Relaxed structures: F-43m TiPtSn(100) on Fd-3m Si(100)

4 cells of TiPtSn(100) on 5 of Si(100), with [011] along [01-3]; the film is strained by −1.7% and −1.7% in the plane and +1.9% along its normal. The learned potential PET-MAD placed the film on the substrate, for up to three pairs of terminations. DFT then relaxed up to 6 Å on each side of the interface, with the rest of the substrate held and the rest of the film rigid, and the same atoms of each slab alone.

The interface (10 H, 32 Pt, 85 Si, 32 Sn and 32 Ti atoms), relaxed in r2SCAN+rVV10:
191
Lattice="3.8403 7.6806 0 -7.6806 3.8403 0 0 0 64" pbc="T T F"
H -1.918 1.659 7.721
H -5.758 5.5 7.721
H -1.918 5.5 7.721
H 1.923 5.5 7.721
H -1.918 9.34 7.721
H -5.766 3.691 8.871
H -1.926 3.691 8.871
H -5.766 7.531 8.871
H -1.926 7.531 8.871
H 1.915 7.531 8.871
Si -1.921 2.223 9.094
Si -5.761 6.063 9.094
Si -1.92 6.063 9.094
Si 1.92 6.063 9.094
Si -1.921 9.904 9.094
Si -0.001 1.895 10.386
Si -3.842 5.736 10.386
Si -0.001 5.736 10.386
Si -3.842 9.576 10.386
Si -0.001 9.576 10.386
Si -3.84 3.818 11.742
Si 0 3.818 11.742
Si -3.84 7.658 11.742
Si 0 7.658 11.742
Si -3.84 11.498 11.742
Si -5.761 3.842 13.098
Si -1.921 3.842 13.098
Si 1.92 3.842 13.098
Si -1.921 7.683 13.098
Si 1.92 7.683 13.098
Si -1.92 1.92 14.453
Si -5.76 5.76 14.453
Si -1.92 5.76 14.453
Si 1.92 5.76 14.453
Si -1.92 9.601 14.453
Si -3.84 1.92 15.81
Si 0 1.92 15.81
Si -3.84 5.76 15.81
Si 0 5.76 15.81
Si -3.84 9.601 15.81
Si 0 0 17.168
Si -3.84 3.84 17.168
Si 0 3.84 17.168
Si -3.84 7.681 17.168
Si 0 7.681 17.168
Si -5.76 3.84 18.526
Si -1.92 3.84 18.526
Si 1.92 3.84 18.526
Si -1.92 7.681 18.526
Si 1.92 7.681 18.526
Si -1.92 1.92 19.884
Si -5.76 5.76 19.884
Si -1.92 5.76 19.884
Si 1.92 5.76 19.884
Si -1.92 9.601 19.884
Si -3.84 1.92 21.241
Si 0 1.92 21.241
Si -3.84 5.76 21.241
Si 0 5.76 21.241
Si -3.84 9.601 21.241
Si 0 0 22.599
Si -3.84 3.84 22.599
Si 0 3.84 22.599
Si -3.84 7.681 22.599
Si 0 7.681 22.599
Si -5.76 3.84 23.957
Si -1.92 3.84 23.957
Si 1.92 3.84 23.957
Si -1.92 7.681 23.957
Si 1.92 7.681 23.957
Si -1.92 1.92 25.315
Si -5.76 5.76 25.315
Si -1.92 5.76 25.315
Si 1.92 5.76 25.315
Si -1.92 9.601 25.315
Si -0.006 9.557 26.625
Si 0.009 1.975 26.745
Si 0.003 5.725 26.663
Si -3.856 5.848 26.665
Si -3.857 9.673 26.67
Si -3.875 3.842 27.854
Si -0.024 7.631 27.985
Si 3.762 7.717 28.09
Si -3.881 7.801 28.066
Si 0.005 3.911 28.172
Si -5.737 3.776 29.278
Si -2.067 3.892 29.323
Si -1.925 7.635 29.34
Si 1.809 7.685 29.449
Si 1.947 4.055 29.584
Si -5.201 5.748 30.452
Si -2.616 2.001 30.572
Si -2.833 5.632 30.664
Si -1.164 9.678 30.659
Si 2.237 6.005 31.045
Pt -1.735 7.516 31.705
Pt 0.526 1.601 31.809
Sn -1.681 2.557 33.029
Sn 0.34 6.399 32.956
Sn -5.162 4.327 33.145
Ti 3.189 7.3 33.141
Ti 1.329 3.464 33.231
Ti -2.562 5.552 33.236
Sn -3.72 8.399 33.17
Ti -0.631 9.323 33.154
Pt -0.626 4.477 34.647
Pt 1.293 8.274 34.692
Pt -4.518 6.381 34.795
Pt -2.565 10.243 34.762
Ti -1.619 2.535 36.243
Ti 0.313 6.38 36.24
Sn 1.235 3.518 36.31
Ti -5.461 4.464 36.302
Sn -2.55 5.41 36.294
Sn 3.182 7.348 36.293
Ti -3.526 8.315 36.304
Sn -0.631 9.25 36.28
Pt 0.305 1.583 37.854
Pt -3.535 3.504 37.854
Pt 2.225 5.424 37.854
Pt -1.615 7.344 37.854
Sn -1.614 2.543 39.426
Ti 1.266 3.502 39.427
Sn -5.455 4.463 39.426
Ti -2.574 5.423 39.427
Sn 0.306 6.383 39.426
Ti 3.186 7.343 39.427
Sn -3.534 8.303 39.426
Ti -0.654 9.263 39.427
Pt -0.655 4.464 41.001
Pt -4.495 6.384 41.001
Pt 1.265 8.304 41.001
Pt -2.575 10.224 41.001
Ti -1.614 2.542 42.574
Sn 1.266 3.503 42.573
Ti -5.455 4.463 42.574
Sn -2.574 5.423 42.573
Ti 0.306 6.383 42.574
Sn 3.186 7.343 42.573
Ti -3.534 8.303 42.574
Sn -0.654 9.264 42.573
Pt 0.305 1.583 44.148
Pt -3.535 3.504 44.148
Pt 2.225 5.424 44.148
Pt -1.615 7.344 44.148
Sn -1.614 2.543 45.719
Ti 1.266 3.502 45.72
Sn -5.455 4.463 45.719
Ti -2.574 5.423 45.72
Sn 0.306 6.383 45.719
Ti 3.186 7.343 45.72
Sn -3.534 8.303 45.719
Ti -0.654 9.263 45.72
Pt -0.655 4.464 47.294
Pt -4.495 6.384 47.294
Pt 1.265 8.304 47.294
Pt -2.575 10.224 47.294
Ti -1.614 2.542 48.867
Sn 1.266 3.503 48.866
Ti -5.455 4.463 48.867
Sn -2.574 5.423 48.866
Ti 0.306 6.383 48.867
Sn 3.186 7.343 48.866
Ti -3.534 8.303 48.867
Sn -0.654 9.264 48.866
Pt 0.305 1.583 50.441
Pt -3.535 3.504 50.441
Pt 2.225 5.424 50.441
Pt -1.615 7.344 50.441
Sn -1.615 2.541 51.979
Ti 1.264 3.503 52.037
Sn -5.458 4.462 51.978
Ti -2.576 5.423 52.038
Sn 0.303 6.382 51.978
Ti 3.185 7.343 52.038
Sn -3.535 8.301 51.979
Ti -0.657 9.263 52.037
Pt -0.655 4.463 53.581
Pt -4.496 6.383 53.582
Pt 1.265 8.304 53.582
Pt -2.575 10.223 53.581
Ti -1.725 2.595 54.991
Ti -5.343 4.406 54.989
Ti 0.417 6.326 54.989
Ti -3.645 8.355 54.991
Sn 1.12 3.212 55.344
Sn -2.432 5.704 55.348
Sn 3.328 7.624 55.348
Sn -0.8 8.973 55.344
Pt -3.538 3.495 56.364
Pt 2.222 5.416 56.364

The strained slab of F-43m TiPtSn(100) alone (32 Pt, 32 Sn and 32 Ti atoms), relaxed in r2SCAN+rVV10:
96
Lattice="3.8403 7.6806 0 -7.6806 3.8403 0 0 0 38.4" pbc="T T F"
Pt 0.003 1.902 6.949
Pt -1.917 7.663 6.949
Sn -2.149 2.978 8.054
Sn -5.526 4.667 8.055
Sn 0.234 6.587 8.055
Sn -4.069 8.739 8.054
Ti 0.938 3.772 8.307
Ti -2.852 5.793 8.308
Ti 2.908 7.714 8.308
Ti -0.983 9.532 8.307
Pt -0.957 4.783 9.796
Pt -4.798 6.703 9.796
Pt 0.963 8.623 9.796
Pt -2.877 10.543 9.796
Ti -1.916 2.862 11.318
Ti -5.759 4.783 11.318
Ti 0.002 6.703 11.318
Ti -3.836 8.623 11.318
Sn 0.964 3.825 11.363
Sn -2.878 5.741 11.363
Sn 2.882 7.661 11.363
Sn -0.956 9.585 11.363
Pt 0.003 1.903 12.91
Pt -3.837 3.823 12.91
Pt 1.923 5.743 12.91
Pt -1.917 7.663 12.91
Sn -1.917 2.862 14.481
Ti 0.964 3.822 14.482
Sn -5.757 4.782 14.481
Ti -2.877 5.742 14.482
Sn 0.003 6.702 14.481
Ti 2.884 7.662 14.482
Sn -3.837 8.623 14.481
Ti -0.957 9.582 14.482
Pt -0.957 4.783 16.056
Pt -4.797 6.703 16.056
Pt 0.963 8.623 16.056
Pt -2.877 10.543 16.056
Ti -1.917 2.862 17.629
Sn 0.964 3.822 17.628
Ti -5.757 4.782 17.629
Sn -2.877 5.742 17.628
Ti 0.003 6.702 17.629
Sn 2.884 7.662 17.628
Ti -3.837 8.622 17.629
Sn -0.956 9.583 17.628
Pt 0.003 1.903 19.203
Pt -3.837 3.823 19.203
Pt 1.923 5.743 19.203
Pt -1.917 7.663 19.203
Sn -1.917 2.862 20.775
Ti 0.964 3.822 20.776
Sn -5.757 4.782 20.775
Ti -2.877 5.742 20.776
Sn 0.003 6.702 20.775
Ti 2.884 7.662 20.776
Sn -3.837 8.623 20.775
Ti -0.957 9.582 20.776
Pt -0.957 4.783 22.35
Pt -4.797 6.703 22.35
Pt 0.963 8.623 22.35
Pt -2.877 10.543 22.35
Ti -1.917 2.862 23.922
Sn 0.964 3.822 23.922
Ti -5.757 4.782 23.922
Sn -2.877 5.742 23.922
Ti 0.003 6.702 23.922
Sn 2.884 7.662 23.922
Ti -3.837 8.622 23.922
Sn -0.956 9.583 23.922
Pt 0.003 1.903 25.497
Pt -3.837 3.823 25.497
Pt 1.923 5.743 25.497
Pt -1.917 7.663 25.497
Sn -1.917 2.86 27.034
Sn -5.76 4.781 27.034
Sn 0 6.701 27.034
Sn -3.837 8.62 27.034
Ti 0.961 3.822 27.092
Ti -2.878 5.742 27.093
Ti 2.882 7.663 27.093
Ti -0.959 9.582 27.092
Pt -0.957 4.782 28.636
Pt -4.798 6.703 28.637
Pt 0.962 8.623 28.637
Pt -2.877 10.542 28.636
Ti -2.027 2.914 30.046
Ti -5.645 4.725 30.044
Ti 0.115 6.645 30.044
Ti -3.947 8.675 30.046
Sn 0.818 3.531 30.399
Sn -2.734 6.023 30.404
Sn 3.026 7.943 30.404
Sn -1.102 9.292 30.399
Pt -3.84 3.815 31.419
Pt 1.92 5.735 31.419
